Relaxed structures from a DFT study of octafluorocyclobutane adsorbed on bare cubic TaN(100), distorted

They can include metastable forms and reference structures, such as a clean host or a free molecule. Learned potentials proposed many of the starting structures, and made any amorphous part.

A slab (C4F8N48Ta48), relaxed in r2SCAN+rVV10 with the first 32 atoms held:
108
Lattice="12.4087 0 0 0 12.4087 0 0 0 26" pbc="T T F"
N 0 0 5
N 3.102 0 5
N 6.204 0 5
N 9.306 0 5
Ta 1.551 1.551 5
Ta 4.653 1.551 5
Ta 7.755 1.551 5
Ta 10.858 1.551 5
N 0 3.102 5
N 3.102 3.102 5
N 6.204 3.102 5
N 9.306 3.102 5
Ta 1.551 4.653 5
Ta 4.653 4.653 5
Ta 7.755 4.653 5
Ta 10.858 4.653 5
N 0 6.204 5
N 3.102 6.204 5
N 6.204 6.204 5
N 9.306 6.204 5
Ta 1.551 7.755 5
Ta 4.653 7.755 5
Ta 7.755 7.755 5
Ta 10.858 7.755 5
N 0 9.306 5
N 3.102 9.306 5
N 6.204 9.306 5
N 9.306 9.306 5
Ta 1.551 10.858 5
Ta 4.653 10.858 5
Ta 7.755 10.858 5
Ta 10.858 10.858 5
Ta 2.893 0.011 7.145
Ta 9.165 0.019 7.119
N 4.619 1.361 7.106
N 10.862 1.398 7.131
N 7.743 1.726 7.121
N 1.564 1.756 7.101
Ta 3.309 3.101 7.144
Ta 9.46 3.102 7.11
N 1.564 4.447 7.101
N 7.744 4.479 7.122
N 4.616 4.841 7.106
N 10.861 4.806 7.132
Ta 2.891 6.193 7.145
Ta 9.164 6.187 7.119
N 4.61 7.563 7.102
N 10.85 7.58 7.139
N 1.605 7.941 7.1
N 7.774 7.922 7.144
Ta 9.459 9.306 7.108
N 1.605 10.673 7.1
N 7.775 10.691 7.144
N 10.85 11.032 7.138
N 4.613 11.052 7.103
Ta 0.146 0.014 7.2
Ta 6.301 0 7.236
Ta 6.048 3.103 7.204
Ta 0.145 6.19 7.201
Ta 6.298 6.205 7.233
Ta 3.322 9.308 7.163
Ta 6.068 9.306 7.2
Ta 12.321 9.306 7.221
Ta 12.262 3.102 7.314
Ta 7.64 1.447 9.223
Ta 1.464 1.535 9.199
Ta 4.759 1.497 9.214
Ta 1.466 4.67 9.199
Ta 4.761 4.712 9.215
Ta 7.638 4.759 9.224
Ta 4.753 7.704 9.215
Ta 7.632 7.657 9.234
Ta 1.44 7.85 9.215
Ta 10.989 7.878 9.239
Ta 10.989 10.735 9.239
Ta 1.44 10.763 9.215
Ta 4.752 10.905 9.214
Ta 7.634 10.955 9.233
N 3.145 3.103 9.347
N 9.238 3.103 9.301
N 9.29 6.224 9.325
N 9.315 9.306 9.349
N 9.291 12.389 9.326
Ta 10.92 1.652 9.404
Ta 10.919 4.551 9.404
N 3.068 6.216 9.38
N 3.138 9.306 9.392
N 3.068 12.398 9.38
N 12.386 6.228 9.502
N 12.386 12.385 9.502
N 6.218 3.103 9.551
N 6.236 9.306 9.566
N 0.127 3.103 9.666
N 6.157 6.222 9.847
N 6.155 12.392 9.835
N 0.029 9.306 9.926
F 10.741 1.587 11.312
F 10.74 4.618 11.312
F 7.977 1.494 11.73
F 7.981 4.713 11.733
C 8.408 2.437 12.56
C 8.41 3.768 12.56
C 8.976 2.311 13.942
C 8.979 3.89 13.942
F 10.172 1.737 14.084
F 10.18 4.457 14.083
F 8.143 1.76 14.853
F 8.152 4.445 14.854

A slab (C4F8N48Ta48), relaxed in r2SCAN+rVV10 with the first 32 atoms held:
108
Lattice="12.4087 0 0 0 12.4087 0 0 0 26" pbc="T T F"
N 0 0 5
N 3.102 0 5
N 6.204 0 5
N 9.306 0 5
Ta 1.551 1.551 5
Ta 4.653 1.551 5
Ta 7.755 1.551 5
Ta 10.858 1.551 5
N 0 3.102 5
N 3.102 3.102 5
N 6.204 3.102 5
N 9.306 3.102 5
Ta 1.551 4.653 5
Ta 4.653 4.653 5
Ta 7.755 4.653 5
Ta 10.858 4.653 5
N 0 6.204 5
N 3.102 6.204 5
N 6.204 6.204 5
N 9.306 6.204 5
Ta 1.551 7.755 5
Ta 4.653 7.755 5
Ta 7.755 7.755 5
Ta 10.858 7.755 5
N 0 9.306 5
N 3.102 9.306 5
N 6.204 9.306 5
N 9.306 9.306 5
Ta 1.551 10.858 5
Ta 4.653 10.858 5
Ta 7.755 10.858 5
Ta 10.858 10.858 5
Ta 2.903 -0.001 7.133
Ta 9.142 -0.001 7.109
N 4.597 1.377 7.11
N 10.848 1.371 7.122
N 1.564 1.749 7.113
N 7.755 1.721 7.148
Ta 3.299 3.112 7.148
Ta 9.452 3.088 7.128
N 1.557 4.462 7.118
N 7.763 4.47 7.135
N 4.614 4.844 7.087
N 10.828 4.828 7.113
Ta 2.867 6.204 7.146
Ta 9.124 6.204 7.104
N 4.613 7.564 7.087
N 10.826 7.58 7.113
N 1.558 7.946 7.118
N 7.764 7.938 7.134
Ta 3.299 9.297 7.148
Ta 9.452 9.321 7.128
N 1.563 10.659 7.113
N 7.753 10.687 7.148
N 4.598 11.031 7.11
N 10.849 11.037 7.121
Ta 0.132 0 7.232
Ta 6.273 0 7.228
Ta 6.053 3.104 7.206
Ta 0.153 6.204 7.193
Ta 6.286 6.204 7.229
Ta 6.053 9.304 7.206
Ta 12.29 3.117 7.26
Ta 12.29 9.29 7.26
Ta 7.622 1.436 9.249
Ta 1.463 1.498 9.212
Ta 4.767 1.46 9.228
Ta 10.93 1.598 9.212
Ta 10.949 4.558 9.201
Ta 4.76 4.699 9.213
Ta 7.629 4.763 9.235
Ta 7.629 7.645 9.235
Ta 4.76 7.71 9.212
Ta 10.949 7.849 9.201
Ta 10.93 10.81 9.212
Ta 1.464 10.91 9.212
Ta 4.767 10.948 9.228
Ta 7.622 10.973 9.249
N 3.125 3.088 9.299
N 3.113 6.204 9.319
N 9.28 6.204 9.342
N 3.125 9.32 9.299
N 3.074 0 9.434
N 9.295 0 9.379
N 9.305 3.096 9.36
Ta 1.467 4.658 9.383
Ta 1.467 7.75 9.383
N 9.305 9.312 9.36
N 6.238 3.085 9.547
N 12.306 6.204 9.518
N 6.238 9.323 9.547
N 0.029 3.05 9.64
N 0.029 9.358 9.64
N 12.348 0 9.655
N 6.183 0 9.949
N 6.19 6.204 9.87
F 1.655 4.681 11.292
F 1.655 7.727 11.292
F 4.402 4.583 11.661
F 4.402 7.826 11.66
C 4.018 5.539 12.5
C 4.018 6.871 12.5
C 3.499 5.416 13.901
C 3.499 6.994 13.901
F 2.304 4.846 14.079
F 2.305 7.564 14.079
F 4.357 4.86 14.783
F 4.358 7.549 14.782

A slab (C4F8N48Ta48), relaxed in r2SCAN+rVV10 with the first 32 atoms held:
108
Lattice="12.4087 0 0 0 12.4087 0 0 0 26" pbc="T T F"
N 0 0 5
N 3.102 0 5
N 6.204 0 5
N 9.306 0 5
Ta 1.551 1.551 5
Ta 4.653 1.551 5
Ta 7.755 1.551 5
Ta 10.858 1.551 5
N 0 3.102 5
N 3.102 3.102 5
N 6.204 3.102 5
N 9.306 3.102 5
Ta 1.551 4.653 5
Ta 4.653 4.653 5
Ta 7.755 4.653 5
Ta 10.858 4.653 5
N 0 6.204 5
N 3.102 6.204 5
N 6.204 6.204 5
N 9.306 6.204 5
Ta 1.551 7.755 5
Ta 4.653 7.755 5
Ta 7.755 7.755 5
Ta 10.858 7.755 5
N 0 9.306 5
N 3.102 9.306 5
N 6.204 9.306 5
N 9.306 9.306 5
Ta 1.551 10.858 5
Ta 4.653 10.858 5
Ta 7.755 10.858 5
Ta 10.858 10.858 5
Ta 2.904 0 7.124
Ta 9.124 -0.001 7.108
N 4.633 1.35 7.102
N 10.854 1.369 7.105
N 1.568 1.743 7.115
N 7.753 1.714 7.133
Ta 3.298 3.094 7.139
Ta 9.459 3.088 7.127
N 1.572 4.457 7.118
N 7.759 4.472 7.137
N 4.604 4.832 7.104
N 10.829 4.828 7.131
Ta 9.129 6.204 7.104
N 4.603 7.577 7.104
N 10.829 7.581 7.131
N 7.76 7.936 7.137
N 1.572 7.952 7.118
Ta 3.298 9.315 7.139
Ta 9.46 9.32 7.127
N 1.568 10.665 7.115
N 7.753 10.694 7.133
N 10.855 11.039 7.105
N 4.633 11.058 7.102
Ta 0.136 0 7.23
Ta 6.064 3.085 7.207
Ta 12.287 3.1 7.244
Ta 0.118 6.204 7.217
Ta 2.9 6.204 7.15
Ta 6.287 6.204 7.219
Ta 6.064 9.323 7.207
Ta 12.287 9.309 7.244
Ta 6.346 -0.001 7.299
Ta 1.453 1.522 9.213
Ta 4.73 1.58 9.196
Ta 10.949 1.629 9.207
Ta 10.96 4.603 9.217
Ta 1.465 4.685 9.217
Ta 4.751 4.745 9.217
Ta 7.619 4.772 9.239
Ta 7.619 7.637 9.239
Ta 1.465 7.723 9.217
Ta 4.751 7.663 9.217
Ta 10.96 7.806 9.216
Ta 4.73 10.829 9.196
Ta 10.949 10.779 9.207
Ta 1.454 10.887 9.212
N 9.359 0 9.3
N 9.318 3.126 9.323
N 9.318 9.282 9.323
N 3.06 0 9.38
Ta 7.682 1.454 9.4
N 3.123 3.112 9.358
N 3.072 6.204 9.439
N 9.295 6.204 9.36
N 3.123 9.296 9.358
Ta 7.682 10.954 9.4
N 6.221 3.13 9.512
N 6.221 9.279 9.512
N 12.367 0 9.626
N 6.07 -0.001 9.651
N 0.067 3.118 9.689
N 12.367 6.204 9.662
N 0.067 9.29 9.689
N 6.171 6.204 9.923
F 7.871 1.514 11.309
F 7.871 10.895 11.309
F 10.646 1.619 11.683
F 10.647 10.791 11.683
C 10.238 0.666 12.514
C 10.238 11.743 12.514
C 9.7 0.79 13.908
C 9.7 11.62 13.909
F 8.505 1.36 14.075
F 8.506 11.049 14.076
F 10.551 1.344 14.8
F 10.552 11.067 14.8

A slab (C4F8N48Ta48), relaxed in r2SCAN+rVV10 with the first 32 atoms held:
108
Lattice="12.4087 0 0 0 12.4087 0 0 0 26" pbc="T T F"
N 0 0 5
N 3.102 0 5
N 6.204 0 5
N 9.306 0 5
Ta 1.551 1.551 5
Ta 4.653 1.551 5
Ta 7.755 1.551 5
Ta 10.858 1.551 5
N 0 3.102 5
N 3.102 3.102 5
N 6.204 3.102 5
N 9.306 3.102 5
Ta 1.551 4.653 5
Ta 4.653 4.653 5
Ta 7.755 4.653 5
Ta 10.858 4.653 5
N 0 6.204 5
N 3.102 6.204 5
N 6.204 6.204 5
N 9.306 6.204 5
Ta 1.551 7.755 5
Ta 4.653 7.755 5
Ta 7.755 7.755 5
Ta 10.858 7.755 5
N 0 9.306 5
N 3.102 9.306 5
N 6.204 9.306 5
N 9.306 9.306 5
Ta 1.551 10.858 5
Ta 4.653 10.858 5
Ta 7.755 10.858 5
Ta 10.858 10.858 5
N 4.633 1.355 7.117
N 10.854 1.371 7.138
N 1.602 1.729 7.103
N 7.784 1.724 7.133
Ta 9.483 3.102 7.104
N 1.603 4.475 7.103
N 7.784 4.479 7.133
N 4.633 4.849 7.117
N 10.854 4.833 7.139
Ta 2.907 6.213 7.139
Ta 9.156 6.218 7.129
N 4.637 7.562 7.111
N 10.862 7.593 7.134
N 7.759 7.936 7.107
N 1.571 7.957 7.102
Ta 3.302 9.306 7.128
Ta 9.491 9.306 7.102
N 1.571 10.656 7.102
N 7.759 10.676 7.107
N 10.861 11.02 7.134
N 4.637 11.05 7.111
Ta 2.906 12.399 7.139
Ta 9.156 12.394 7.129
Ta 3.305 3.102 7.15
Ta 6.086 3.102 7.218
Ta 12.327 3.102 7.22
Ta 0.142 6.221 7.207
Ta 6.328 6.207 7.247
Ta 6.066 9.306 7.224
Ta 0.142 12.392 7.207
Ta 6.328 12.406 7.247
Ta 12.268 9.306 7.3
Ta 7.655 1.492 9.219
Ta 1.454 1.643 9.217
Ta 4.742 1.58 9.216
Ta 10.997 1.67 9.241
Ta 10.997 4.534 9.241
Ta 1.454 4.561 9.217
Ta 4.742 4.624 9.216
Ta 7.655 4.712 9.219
Ta 1.477 7.727 9.196
Ta 7.662 7.682 9.211
Ta 4.746 7.775 9.209
Ta 4.746 10.838 9.209
Ta 1.477 10.886 9.196
Ta 7.662 10.931 9.212
N 9.296 0.019 9.33
N 9.296 6.185 9.33
N 9.261 9.306 9.282
N 3.082 0.012 9.361
N 3.136 3.102 9.439
N 9.32 3.102 9.359
N 3.082 6.191 9.361
Ta 10.933 7.854 9.398
N 3.147 9.306 9.382
Ta 10.933 10.759 9.398
N 12.395 0.027 9.513
N 12.395 6.177 9.513
N 6.231 9.306 9.599
N 6.137 0.016 9.694
N 6.25 3.102 9.655
N 6.137 6.188 9.694
N 0.139 9.306 9.652
N 0.034 3.102 9.927
F 10.768 7.8 11.316
F 10.768 10.812 11.316
F 7.949 7.869 11.621
F 7.952 10.745 11.621
C 7.985 8.523 12.842
C 7.987 10.091 12.842
C 9.317 8.633 13.493
C 9.319 9.977 13.492
F 6.987 7.971 13.552
F 6.991 10.645 13.553
F 10.094 7.711 13.969
F 10.098 10.898 13.969

A slab (C4F8N48Ta48), relaxed in r2SCAN+rVV10 with the first 32 atoms held:
108
Lattice="12.4087 0 0 0 12.4087 0 0 0 26" pbc="T T F"
N 0 0 5
N 3.102 0 5
N 6.204 0 5
N 9.306 0 5
Ta 1.551 1.551 5
Ta 4.653 1.551 5
Ta 7.755 1.551 5
Ta 10.858 1.551 5
N 0 3.102 5
N 3.102 3.102 5
N 6.204 3.102 5
N 9.306 3.102 5
Ta 1.551 4.653 5
Ta 4.653 4.653 5
Ta 7.755 4.653 5
Ta 10.858 4.653 5
N 0 6.204 5
N 3.102 6.204 5
N 6.204 6.204 5
N 9.306 6.204 5
Ta 1.551 7.755 5
Ta 4.653 7.755 5
Ta 7.755 7.755 5
Ta 10.858 7.755 5
N 0 9.306 5
N 3.102 9.306 5
N 6.204 9.306 5
N 9.306 9.306 5
Ta 1.551 10.858 5
Ta 4.653 10.858 5
Ta 7.755 10.858 5
Ta 10.858 10.858 5
N 4.598 1.362 7.095
N 10.831 1.387 7.145
N 7.788 1.692 7.128
N 1.602 1.754 7.099
Ta 3.334 3.121 7.147
Ta 9.454 3.128 7.113
N 1.601 4.483 7.1
N 7.758 4.473 7.12
N 4.661 4.849 7.12
N 10.861 4.84 7.129
Ta 2.921 6.209 7.149
Ta 9.155 6.198 7.124
N 4.677 7.544 7.066
N 10.84 7.606 7.14
N 1.592 7.933 7.111
N 7.757 7.927 7.089
Ta 9.444 9.34 7.115
N 1.598 10.674 7.106
N 4.584 11.036 7.108
N 10.882 11.029 7.142
Ta 9.172 12.365 7.113
Ta 0.148 0.011 7.192
Ta 2.874 0.005 7.159
Ta 6.053 3.107 7.19
Ta 12.327 3.108 7.222
Ta 0.154 6.215 7.187
Ta 3.303 9.28 7.157
Ta 6.048 9.301 7.228
Ta 12.328 9.308 7.238
N 7.738 10.677 7.163
Ta 6.285 12.392 7.228
Ta 6.357 6.167 7.299
Ta 7.634 1.409 9.229
Ta 4.772 1.453 9.21
Ta 1.437 1.632 9.215
Ta 10.992 1.662 9.241
Ta 10.982 4.54 9.228
Ta 1.422 4.577 9.213
Ta 7.707 7.644 9.207
Ta 4.677 7.827 9.186
Ta 1.425 7.85 9.225
Ta 10.994 7.865 9.238
Ta 10.973 10.742 9.242
Ta 1.436 10.781 9.228
Ta 4.769 10.948 9.23
N 3.115 3.075 9.33
N 9.33 3.085 9.332
N 3.061 6.21 9.303
N 9.36 6.211 9.318
Ta 7.618 10.964 9.26
N 3.064 0.005 9.362
Ta 4.753 4.667 9.389
Ta 7.68 4.717 9.392
N 3.119 9.342 9.423
N 9.313 9.3 9.358
N 9.302 12.395 9.35
N 6.25 3.053 9.475
N 12.392 6.214 9.533
N 12.373 12.406 9.543
N 6.12 6.277 9.571
N 6.246 9.313 9.559
N 6.181 -0.001 9.938
N 0.025 3.099 9.91
N 0.015 9.317 9.928
F 4.581 4.657 11.299
F 7.81 4.77 11.306
F 7.795 7.531 11.657
F 4.573 7.662 11.663
C 6.835 7.149 12.495
C 5.505 7.211 12.499
C 6.937 6.602 13.889
C 5.358 6.674 13.891
F 7.449 5.382 14.051
F 4.734 5.505 14.051
F 7.529 7.424 14.78
F 4.847 7.545 14.787

A slab (C4F8N48Ta48), relaxed in r2SCAN+rVV10 with the first 32 atoms held:
108
Lattice="12.4087 0 0 0 12.4087 0 0 0 26" pbc="T T F"
N 0 0 5
N 3.102 0 5
N 6.204 0 5
N 9.306 0 5
Ta 1.551 1.551 5
Ta 4.653 1.551 5
Ta 7.755 1.551 5
Ta 10.858 1.551 5
N 0 3.102 5
N 3.102 3.102 5
N 6.204 3.102 5
N 9.306 3.102 5
Ta 1.551 4.653 5
Ta 4.653 4.653 5
Ta 7.755 4.653 5
Ta 10.858 4.653 5
N 0 6.204 5
N 3.102 6.204 5
N 6.204 6.204 5
N 9.306 6.204 5
Ta 1.551 7.755 5
Ta 4.653 7.755 5
Ta 7.755 7.755 5
Ta 10.858 7.755 5
N 0 9.306 5
N 3.102 9.306 5
N 6.204 9.306 5
N 9.306 9.306 5
Ta 1.551 10.858 5
Ta 4.653 10.858 5
Ta 7.755 10.858 5
Ta 10.858 10.858 5
Ta 9.169 -0.001 7.115
N 4.589 1.365 7.101
N 10.855 1.38 7.134
N 1.595 1.746 7.097
N 7.773 1.715 7.141
Ta 3.329 3.123 7.147
Ta 9.458 3.099 7.11
N 1.59 4.471 7.094
N 7.758 4.475 7.112
N 4.663 4.849 7.109
N 10.854 4.825 7.148
Ta 2.925 6.204 7.15
Ta 9.166 6.204 7.124
N 4.663 7.559 7.108
N 10.854 7.583 7.148
N 1.59 7.938 7.094
N 7.758 7.933 7.112
Ta 3.329 9.285 7.147
Ta 9.458 9.31 7.11
N 1.595 10.662 7.097
N 7.772 10.693 7.141
N 4.589 11.043 7.101
N 10.855 11.028 7.134
Ta 0.151 0 7.198
Ta 2.872 0 7.158
Ta 6.285 0 7.223
Ta 6.044 3.099 7.189
Ta 12.324 3.107 7.236
Ta 0.158 6.204 7.214
Ta 6.044 9.309 7.189
Ta 12.324 9.302 7.236
Ta 6.315 6.204 7.296
Ta 7.629 1.427 9.239
Ta 4.78 1.457 9.218
Ta 1.433 1.615 9.214
Ta 10.969 1.661 9.232
Ta 10.983 4.542 9.245
Ta 1.438 4.59 9.222
Ta 7.681 4.737 9.212
Ta 7.681 7.671 9.212
Ta 1.438 7.818 9.222
Ta 10.983 7.867 9.245
Ta 10.969 10.748 9.232
Ta 1.433 10.794 9.214
Ta 4.78 10.952 9.218
Ta 7.629 10.981 9.239
N 3.112 3.066 9.323
N 3.051 6.204 9.321
N 3.112 9.343 9.323
N 3.069 0 9.361
N 9.301 0 9.353
N 9.316 3.103 9.353
Ta 4.722 4.674 9.376
N 9.315 6.204 9.371
Ta 4.722 7.735 9.376
N 9.315 9.305 9.353
N 12.362 0 9.548
N 6.263 3.082 9.499
N 6.263 9.326 9.498
N 6.219 6.204 9.649
N 12.368 6.204 9.559
N 6.192 0 9.945
N 0.017 3.082 9.878
N 0.017 9.326 9.877
F 4.546 4.593 11.289
F 4.546 7.815 11.289
F 1.796 4.603 11.686
F 1.796 7.806 11.686
C 2.242 5.539 12.516
C 2.242 6.87 12.516
C 2.812 5.414 13.897
C 2.812 6.995 13.897
F 4.011 4.846 14.04
F 4.01 7.563 14.04
F 1.981 4.862 14.808
F 1.981 7.546 14.808

A slab (C4F8N48Ta48), relaxed in r2SCAN+rVV10 with the first 32 atoms held:
108
Lattice="12.4087 0 0 0 12.4087 0 0 0 26" pbc="T T F"
N 0 0 5
N 3.102 0 5
N 6.204 0 5
N 9.306 0 5
Ta 1.551 1.551 5
Ta 4.653 1.551 5
Ta 7.755 1.551 5
Ta 10.858 1.551 5
N 0 3.102 5
N 3.102 3.102 5
N 6.204 3.102 5
N 9.306 3.102 5
Ta 1.551 4.653 5
Ta 4.653 4.653 5
Ta 7.755 4.653 5
Ta 10.858 4.653 5
N 0 6.204 5
N 3.102 6.204 5
N 6.204 6.204 5
N 9.306 6.204 5
Ta 1.551 7.755 5
Ta 4.653 7.755 5
Ta 7.755 7.755 5
Ta 10.858 7.755 5
N 0 9.306 5
N 3.102 9.306 5
N 6.204 9.306 5
N 9.306 9.306 5
Ta 1.551 10.858 5
Ta 4.653 10.858 5
Ta 7.755 10.858 5
Ta 10.858 10.858 5
Ta 2.897 0 7.135
Ta 9.14 -0.001 7.109
N 4.636 1.347 7.102
N 10.863 1.373 7.114
N 1.576 1.743 7.109
N 7.751 1.707 7.132
Ta 3.306 3.091 7.142
Ta 9.451 3.085 7.122
N 1.581 4.457 7.109
N 7.76 4.476 7.138
N 4.599 4.835 7.103
N 10.834 4.823 7.14
Ta 9.143 6.204 7.106
N 4.599 7.573 7.103
N 10.834 7.585 7.14
N 7.76 7.932 7.137
N 1.581 7.951 7.109
Ta 3.306 9.317 7.142
Ta 9.451 9.324 7.122
N 1.576 10.665 7.109
N 7.75 10.701 7.132
N 10.863 11.035 7.114
N 4.636 11.061 7.101
Ta 0.147 0 7.216
Ta 6.059 3.086 7.202
Ta 12.3 3.1 7.243
Ta 0.128 6.204 7.209
Ta 2.888 6.204 7.158
Ta 6.287 6.204 7.22
Ta 6.059 9.322 7.202
Ta 12.3 9.308 7.243
Ta 6.347 0 7.309
Ta 1.451 1.566 9.211
Ta 4.734 1.572 9.198
Ta 10.96 1.647 9.216
Ta 1.46 4.642 9.213
Ta 10.968 4.572 9.226
Ta 4.758 4.749 9.217
Ta 7.62 4.774 9.24
Ta 7.62 7.634 9.239
Ta 4.758 7.659 9.217
Ta 1.46 7.766 9.213
Ta 10.968 7.836 9.226
Ta 1.451 10.842 9.211
Ta 4.734 10.837 9.198
Ta 10.96 10.762 9.216
N 9.367 0 9.3
N 9.316 3.124 9.326
N 9.316 9.284 9.326
N 3.056 0 9.367
Ta 7.687 1.451 9.402
N 3.129 3.113 9.369
N 3.066 6.204 9.417
N 9.295 6.204 9.352
N 3.129 9.295 9.368
Ta 7.687 10.957 9.402
N 6.221 3.127 9.504
N 6.221 9.281 9.504
N 12.38 0 9.582
N 12.37 6.204 9.605
N 6.073 0 9.661
N 0.06 3.118 9.761
N 0.06 9.291 9.761
N 6.174 6.204 9.93
F 7.871 1.515 11.31
F 7.871 10.893 11.31
F 10.643 1.614 11.704
F 10.64 10.794 11.704
C 10.222 0.666 12.534
C 10.221 11.743 12.533
C 9.671 0.789 13.923
C 9.669 11.62 13.922
F 8.475 1.362 14.079
F 8.472 11.051 14.078
F 10.514 1.341 14.823
F 10.51 11.065 14.822

A slab (C4F8N48Ta48), relaxed in r2SCAN+rVV10 with the first 32 atoms held:
108
Lattice="12.4087 0 0 0 12.4087 0 0 0 26" pbc="T T F"
N 0 0 5
N 3.102 0 5
N 6.204 0 5
N 9.306 0 5
Ta 1.551 1.551 5
Ta 4.653 1.551 5
Ta 7.755 1.551 5
Ta 10.858 1.551 5
N 0 3.102 5
N 3.102 3.102 5
N 6.204 3.102 5
N 9.306 3.102 5
Ta 1.551 4.653 5
Ta 4.653 4.653 5
Ta 7.755 4.653 5
Ta 10.858 4.653 5
N 0 6.204 5
N 3.102 6.204 5
N 6.204 6.204 5
N 9.306 6.204 5
Ta 1.551 7.755 5
Ta 4.653 7.755 5
Ta 7.755 7.755 5
Ta 10.858 7.755 5
N 0 9.306 5
N 3.102 9.306 5
N 6.204 9.306 5
N 9.306 9.306 5
Ta 1.551 10.858 5
Ta 4.653 10.858 5
Ta 7.755 10.858 5
Ta 10.858 10.858 5
Ta 2.963 0.017 7.116
N 4.653 1.391 7.123
N 10.814 1.371 7.105
N 1.545 1.723 7.133
N 7.748 1.763 7.073
Ta 3.252 3.102 7.119
N 7.747 4.441 7.073
N 1.544 4.48 7.133
N 4.654 4.813 7.123
N 10.815 4.832 7.105
Ta 2.964 6.186 7.116
N 4.646 7.584 7.143
N 10.806 7.564 7.104
N 1.568 7.919 7.145
N 7.815 7.938 7.099
Ta 3.25 9.307 7.107
N 1.567 10.693 7.145
N 7.814 10.675 7.099
N 4.647 11.029 7.143
N 10.806 11.048 7.104
Ta 0.084 -0.001 7.229
Ta 6.354 0.014 7.209
Ta 9.093 0.021 7.156
Ta 9.502 3.102 7.152
Ta 12.25 3.102 7.186
Ta 0.084 6.205 7.229
Ta 6.354 6.19 7.21
Ta 9.094 6.182 7.156
Ta 6.119 9.306 7.223
Ta 9.531 9.306 7.163
Ta 12.268 9.306 7.189
Ta 6.039 3.102 7.306
Ta 1.415 1.44 9.23
Ta 7.679 1.527 9.201
Ta 10.979 1.467 9.22
Ta 7.68 4.677 9.2
Ta 10.979 4.737 9.22
Ta 1.415 4.764 9.23
Ta 1.421 7.643 9.241
Ta 10.969 7.673 9.223
Ta 4.785 7.881 9.243
Ta 7.642 7.857 9.215
Ta 4.785 10.732 9.243
Ta 7.642 10.756 9.215
Ta 10.969 10.939 9.223
Ta 1.421 10.969 9.241
N 3.032 3.102 9.308
N 9.347 3.102 9.325
N 3.079 6.217 9.336
N 3.111 9.306 9.347
N 3.079 12.395 9.336
Ta 4.7 1.645 9.386
Ta 4.7 4.558 9.386
N 9.278 6.224 9.391
N 9.348 9.306 9.371
N 9.278 12.388 9.391
N 0.01 3.102 9.536
N 6.175 6.235 9.495
N 0.029 9.306 9.542
N 6.174 12.377 9.494
N 6.308 3.102 9.576
N 12.385 6.21 9.919
N 6.231 9.306 9.939
N 12.385 12.402 9.919
F 4.613 1.596 11.307
F 4.612 4.607 11.308
F 7.804 1.65 11.618
F 7.803 4.547 11.62
C 7.631 2.314 12.829
C 7.63 3.881 12.83
C 6.25 2.424 13.37
C 6.25 3.77 13.371
F 8.559 1.767 13.63
F 8.558 4.427 13.633
F 5.463 1.503 13.826
F 5.461 4.689 13.827

A slab (C4F8N48Ta48), relaxed in r2SCAN+rVV10 with the first 32 atoms held:
108
Lattice="12.4087 0 0 0 12.4087 0 0 0 26" pbc="T T F"
N 0 0 5
N 3.102 0 5
N 6.204 0 5
N 9.306 0 5
Ta 1.551 1.551 5
Ta 4.653 1.551 5
Ta 7.755 1.551 5
Ta 10.858 1.551 5
N 0 3.102 5
N 3.102 3.102 5
N 6.204 3.102 5
N 9.306 3.102 5
Ta 1.551 4.653 5
Ta 4.653 4.653 5
Ta 7.755 4.653 5
Ta 10.858 4.653 5
N 0 6.204 5
N 3.102 6.204 5
N 6.204 6.204 5
N 9.306 6.204 5
Ta 1.551 7.755 5
Ta 4.653 7.755 5
Ta 7.755 7.755 5
Ta 10.858 7.755 5
N 0 9.306 5
N 3.102 9.306 5
N 6.204 9.306 5
N 9.306 9.306 5
Ta 1.551 10.858 5
Ta 4.653 10.858 5
Ta 7.755 10.858 5
Ta 10.858 10.858 5
Ta 9.175 0.012 7.115
N 4.594 1.367 7.1
N 10.87 1.375 7.146
N 1.599 1.741 7.1
N 7.766 1.72 7.142
Ta 9.463 3.083 7.108
N 1.609 4.474 7.102
N 7.775 4.481 7.09
N 10.838 4.821 7.147
N 4.672 4.855 7.097
Ta 9.165 6.227 7.149
N 4.675 7.559 7.108
N 10.871 7.575 7.148
N 1.601 7.923 7.103
N 7.732 7.94 7.077
Ta 3.33 9.282 7.149
Ta 9.456 9.284 7.109
N 1.602 10.66 7.098
N 7.784 10.697 7.135
N 4.587 11.049 7.098
N 10.846 11.011 7.144
Ta 6.29 0.004 7.223
Ta 3.332 3.127 7.15
Ta 6.047 3.107 7.194
Ta 12.332 3.104 7.229
Ta 0.158 6.196 7.193
Ta 2.936 6.202 7.152
Ta 6.039 9.313 7.192
Ta 12.332 9.297 7.232
Ta 0.151 12.4 7.196
Ta 2.873 12.406 7.158
Ta 6.338 6.207 7.305
Ta 7.636 1.425 9.237
Ta 4.779 1.459 9.217
Ta 1.437 1.623 9.218
Ta 10.983 1.665 9.242
Ta 10.992 4.542 9.243
Ta 1.424 4.571 9.219
Ta 7.68 4.725 9.206
Ta 7.715 7.691 9.21
Ta 1.429 7.829 9.22
Ta 10.996 7.86 9.245
Ta 10.985 10.737 9.241
Ta 1.438 10.779 9.217
Ta 4.779 10.955 9.215
Ta 7.631 10.985 9.232
N 3.113 3.067 9.345
N 9.321 3.099 9.35
N 3.06 6.202 9.316
N 3.114 9.339 9.345
N 9.323 9.312 9.343
N 3.069 0.001 9.36
Ta 4.711 4.654 9.363
N 9.335 6.193 9.387
Ta 4.715 7.754 9.377
N 9.308 12.406 9.352
N 6.266 3.067 9.487
N 12.388 6.2 9.549
N 6.259 9.339 9.48
N 12.369 12.404 9.543
N 6.192 6.214 9.581
N 6.193 0.002 9.939
N 0.027 3.093 9.914
N 0.029 9.308 9.914
F 4.633 4.578 11.288
F 4.602 7.797 11.297
F 7.894 7.908 11.537
F 7.467 4.68 11.696
C 7.154 5.748 12.426
C 7.912 7.002 12.611
F 9.191 6.939 12.99
C 6.19 6.063 13.305
F 6.176 8.505 13.502
C 6.843 7.367 13.693
F 5.135 5.497 13.78
F 7.353 7.392 14.945
